Relaxed structures from a DFT study of AlClI adsorbed on Al/Co-terminated CoAl(110)

They can include metastable forms and reference structures, such as a clean host or a free molecule. Learned potentials proposed many of the starting structures, and made any amorphous part.

A slab (Al33ClCo32I), relaxed in rev-vdW-DF2 with the first 32 atoms held:
67
Lattice="9.8332 0 0 -3.2777 9.2708 0 0 0 22.5" pbc="T T F"
Al 0 0 6
Co 2.458 0 6
Al 4.917 0 6
Co 7.375 0 6
Co -0.819 2.318 6
Al 1.639 2.318 6
Co 4.097 2.318 6
Al 6.555 2.318 6
Al -1.639 4.635 6
Co 0.819 4.635 6
Al 3.278 4.635 6
Co 5.736 4.635 6
Co -2.458 6.953 6
Al 0 6.953 6
Co 2.458 6.953 6
Al 4.917 6.953 6
Co 0.819 1.159 8.007
Al 3.278 1.159 8.007
Co 5.736 1.159 8.007
Al 8.194 1.159 8.007
Al 0 3.477 8.007
Co 2.458 3.477 8.007
Al 4.917 3.477 8.007
Co 7.375 3.477 8.007
Co -0.819 5.794 8.007
Al 1.639 5.794 8.007
Co 4.097 5.794 8.007
Al 6.555 5.794 8.007
Al -1.639 8.112 8.007
Co 0.819 8.112 8.007
Al 3.278 8.112 8.007
Co 5.736 8.112 8.007
Al 0.002 0.003 10.022
Co 2.457 0.001 9.999
Al 4.915 0.004 10.012
Co -0.819 2.317 9.998
Al 1.629 2.304 10.011
Co 4.085 2.322 9.996
Al 6.558 2.315 10.012
Al -1.636 4.636 10.012
Co 0.827 4.625 9.996
Al 3.286 4.648 10.04
Co 5.727 4.645 10.009
Co 2.47 6.948 10.009
Al -0.004 6.955 10.012
Al 4.917 6.955 10.036
Co 7.37 6.958 9.993
Co 4.103 9.268 9.993
Co 0.818 1.159 11.95
Co 5.744 1.154 11.932
Co 7.38 3.478 11.932
Co -0.829 5.8 11.932
Co 0.817 8.118 11.932
Co 5.747 8.128 11.944
Co 2.449 3.465 11.961
Al 3.29 1.167 12.143
Al 8.194 1.17 12.145
Al 4.928 3.444 12.083
Al 0.002 3.491 12.142
Al 1.601 5.795 12.084
Co 4.112 5.818 12.051
Al 6.582 5.785 12.102
Al -1.629 8.116 12.145
Al 3.259 8.136 12.101
Al 2.656 3.766 14.154
I 4.197 5.934 14.708
Cl 2.085 2.989 16.036

A slab (Al33ClCo32I), relaxed in rev-vdW-DF2 with the first 32 atoms held:
67
Lattice="9.8332 0 0 -3.2777 9.2708 0 0 0 22.5" pbc="T T F"
Al 0 0 6
Co 2.458 0 6
Al 4.917 0 6
Co 7.375 0 6
Co -0.819 2.318 6
Al 1.639 2.318 6
Co 4.097 2.318 6
Al 6.555 2.318 6
Al -1.639 4.635 6
Co 0.819 4.635 6
Al 3.278 4.635 6
Co 5.736 4.635 6
Co -2.458 6.953 6
Al 0 6.953 6
Co 2.458 6.953 6
Al 4.917 6.953 6
Co 0.819 1.159 8.007
Al 3.278 1.159 8.007
Co 5.736 1.159 8.007
Al 8.194 1.159 8.007
Al 0 3.477 8.007
Co 2.458 3.477 8.007
Al 4.917 3.477 8.007
Co 7.375 3.477 8.007
Co -0.819 5.794 8.007
Al 1.639 5.794 8.007
Co 4.097 5.794 8.007
Al 6.555 5.794 8.007
Al -1.639 8.112 8.007
Co 0.819 8.112 8.007
Al 3.278 8.112 8.007
Co 5.736 8.112 8.007
Co 7.379 0.006 9.996
Al 1.649 2.311 10.014
Co 4.099 2.322 9.999
Al 6.557 2.322 10.035
Co 9.01 2.315 9.996
Co 0.821 4.64 9.996
Al 3.279 4.637 10.015
Co 5.734 4.629 10.005
Al 8.184 4.643 10.022
Co 2.454 6.948 9.996
Co -2.453 6.957 10.005
Al -0.004 6.95 10.036
Al 4.906 6.96 10.019
Co -0.823 9.267 9.999
Al 1.648 9.264 10.009
Al 6.554 9.269 10.014
Co 5.753 1.14 11.94
Co 4.069 5.782 11.944
Co 0.843 8.102 11.94
Co 5.738 8.142 11.944
Co 0.831 1.166 11.98
Al 0.013 3.467 11.981
Co 2.455 3.462 11.982
Co 7.362 3.528 12.004
Co -0.873 5.79 12.004
Al 3.326 1.125 12.056
Al 8.21 1.179 12.143
Al 1.625 5.773 12.143
Al 6.478 5.849 12.075
Al 3.29 8.104 12.137
Al 4.897 3.465 12.159
Al -1.634 8.134 12.159
Al 1.627 2.322 13.868
I -1.502 4.539 14.21
Cl 1.716 2.251 15.975

A slab (Al33ClCo32I), relaxed in rev-vdW-DF2 with the first 32 atoms held:
67
Lattice="9.8332 0 0 -3.2777 9.2708 0 0 0 22.5" pbc="T T F"
Al 0 0 6
Co 2.458 0 6
Al 4.917 0 6
Co 7.375 0 6
Co -0.819 2.318 6
Al 1.639 2.318 6
Co 4.097 2.318 6
Al 6.555 2.318 6
Al -1.639 4.635 6
Co 0.819 4.635 6
Al 3.278 4.635 6
Co 5.736 4.635 6
Co -2.458 6.953 6
Al 0 6.953 6
Co 2.458 6.953 6
Al 4.917 6.953 6
Co 0.819 1.159 8.007
Al 3.278 1.159 8.007
Co 5.736 1.159 8.007
Al 8.194 1.159 8.007
Al 0 3.477 8.007
Co 2.458 3.477 8.007
Al 4.917 3.477 8.007
Co 7.375 3.477 8.007
Co -0.819 5.794 8.007
Al 1.639 5.794 8.007
Co 4.097 5.794 8.007
Al 6.555 5.794 8.007
Al -1.639 8.112 8.007
Co 0.819 8.112 8.007
Al 3.278 8.112 8.007
Co 5.736 8.112 8.007
Co 2.451 0.004 9.992
Co 7.374 0 9.999
Co -0.814 2.312 9.992
Al 1.639 2.319 10.047
Co 4.083 2.325 10.012
Al 6.56 2.316 10.014
Co 0.83 4.625 10.012
Al 3.269 4.624 10.039
Co 5.731 4.645 9.993
Al 8.192 4.635 10.01
Co -2.458 6.953 9.999
Al -0.004 6.957 10.014
Co 2.469 6.951 9.992
Al 4.925 6.965 10.015
Al 1.638 9.269 10.01
Al 6.553 9.268 10.015
Co 0.8 1.132 11.944
Co 5.73 1.147 11.934
Co 7.391 3.477 11.931
Co -0.83 5.785 11.934
Co 0.815 8.128 11.932
Co 5.741 8.119 11.945
Co 4.096 5.792 11.961
Al 3.281 1.139 12.105
Al 8.178 1.157 12.145
Al -0.021 3.473 12.105
Co 2.457 3.476 12.082
Al 4.97 3.475 12.072
Al 1.618 5.845 12.07
Al -1.635 8.096 12.145
Al 6.544 5.786 12.151
Al 3.273 8.099 12.151
Al 3.758 5.327 14.127
Cl 2.475 3.501 14.495
I 4.397 6.281 16.344

A slab (Al33ClCo32I), relaxed in rev-vdW-DF2 with the first 32 atoms held:
67
Lattice="9.8332 0 0 -3.2777 9.2708 0 0 0 22.5" pbc="T T F"
Al 0 0 6
Co 2.458 0 6
Al 4.917 0 6
Co 7.375 0 6
Co -0.819 2.318 6
Al 1.639 2.318 6
Co 4.097 2.318 6
Al 6.555 2.318 6
Al -1.639 4.635 6
Co 0.819 4.635 6
Al 3.278 4.635 6
Co 5.736 4.635 6
Co -2.458 6.953 6
Al 0 6.953 6
Co 2.458 6.953 6
Al 4.917 6.953 6
Co 0.819 1.159 8.007
Al 3.278 1.159 8.007
Co 5.736 1.159 8.007
Al 8.194 1.159 8.007
Al 0 3.477 8.007
Co 2.458 3.477 8.007
Al 4.917 3.477 8.007
Co 7.375 3.477 8.007
Co -0.819 5.794 8.007
Al 1.639 5.794 8.007
Co 4.097 5.794 8.007
Al 6.555 5.794 8.007
Al -1.639 8.112 8.007
Co 0.819 8.112 8.007
Al 3.278 8.112 8.007
Co 5.736 8.112 8.007
Co 2.448 0.013 9.996
Co -0.804 2.312 9.996
Al 1.65 2.333 10.046
Co 4.092 2.326 10.01
Al 6.569 2.312 10.004
Co 0.829 4.633 10.011
Al 3.271 4.626 10.045
Co 5.718 4.641 9.999
Al 8.185 4.64 10.002
Co 2.469 6.938 9.999
Al 4.914 6.949 10.037
Al -0.01 6.964 10.004
Co 7.367 6.959 9.999
Al 1.647 9.264 10.002
Co 4.105 9.265 9.999
Al 6.55 9.263 10.009
Co 5.764 1.139 11.926
Co 7.372 3.486 11.915
Co -0.847 5.814 11.926
Co 0.83 8.112 11.915
Co 0.815 1.153 11.962
Co 4.069 5.753 12.007
Co 5.749 8.13 11.952
Al 3.33 1.118 12.067
Al 4.986 3.42 12.083
Al -0.056 3.511 12.069
Al 1.563 5.841 12.083
Al 6.553 5.791 12.119
Al 3.276 8.108 12.119
Al 8.207 1.183 12.159
Co 2.454 3.47 12.153
Al -1.62 8.132 12.159
Al 1.431 2.015 13.926
I 3.375 4.774 14.275
Cl 1.441 1.99 16.034

A slab (Al33ClCo32I), relaxed in rev-vdW-DF2 with the first 32 atoms held:
67
Lattice="9.8332 0 0 -3.2777 9.2708 0 0 0 22.5" pbc="T T F"
Al 0 0 6
Co 2.458 0 6
Al 4.917 0 6
Co 7.375 0 6
Co -0.819 2.318 6
Al 1.639 2.318 6
Co 4.097 2.318 6
Al 6.555 2.318 6
Al -1.639 4.635 6
Co 0.819 4.635 6
Al 3.278 4.635 6
Co 5.736 4.635 6
Co -2.458 6.953 6
Al 0 6.953 6
Co 2.458 6.953 6
Al 4.917 6.953 6
Co 0.819 1.159 8.007
Al 3.278 1.159 8.007
Co 5.736 1.159 8.007
Al 8.194 1.159 8.007
Al 0 3.477 8.007
Co 2.458 3.477 8.007
Al 4.917 3.477 8.007
Co 7.375 3.477 8.007
Co -0.819 5.794 8.007
Al 1.639 5.794 8.007
Co 4.097 5.794 8.007
Al 6.555 5.794 8.007
Al -1.639 8.112 8.007
Co 0.819 8.112 8.007
Al 3.278 8.112 8.007
Co 5.736 8.112 8.007
Al 0.005 0.007 10.01
Co 2.45 0.005 9.999
Al 4.909 0.007 10.002
Co -0.812 2.312 9.999
Al 1.641 2.321 10.037
Co 4.086 2.333 9.999
Al 6.565 2.306 10.005
Al -1.63 4.63 10.002
Co 0.837 4.63 9.999
Al 3.285 4.645 10.045
Co 5.726 4.638 10.011
Co 2.464 6.945 10.011
Al 4.906 6.938 10.046
Al -0.014 6.959 10.005
Co 7.359 6.958 9.996
Co 4.107 9.258 9.996
Co 5.725 1.159 11.916
Co 7.403 3.457 11.926
Co -0.816 5.784 11.916
Co 0.792 8.132 11.926
Co 0.807 1.141 11.953
Co 2.487 3.518 12.007
Co 5.739 8.117 11.962
Al 3.28 1.163 12.119
Al 4.993 3.429 12.083
Al 0.003 3.48 12.119
Al 6.611 5.759 12.068
Al 1.569 5.851 12.083
Al 3.226 8.153 12.068
Al 8.175 1.139 12.159
Co 4.102 5.8 12.153
Al -1.652 8.087 12.159
Al 5.125 7.247 13.925
I 3.179 4.496 14.276
Cl 5.133 7.26 16.033
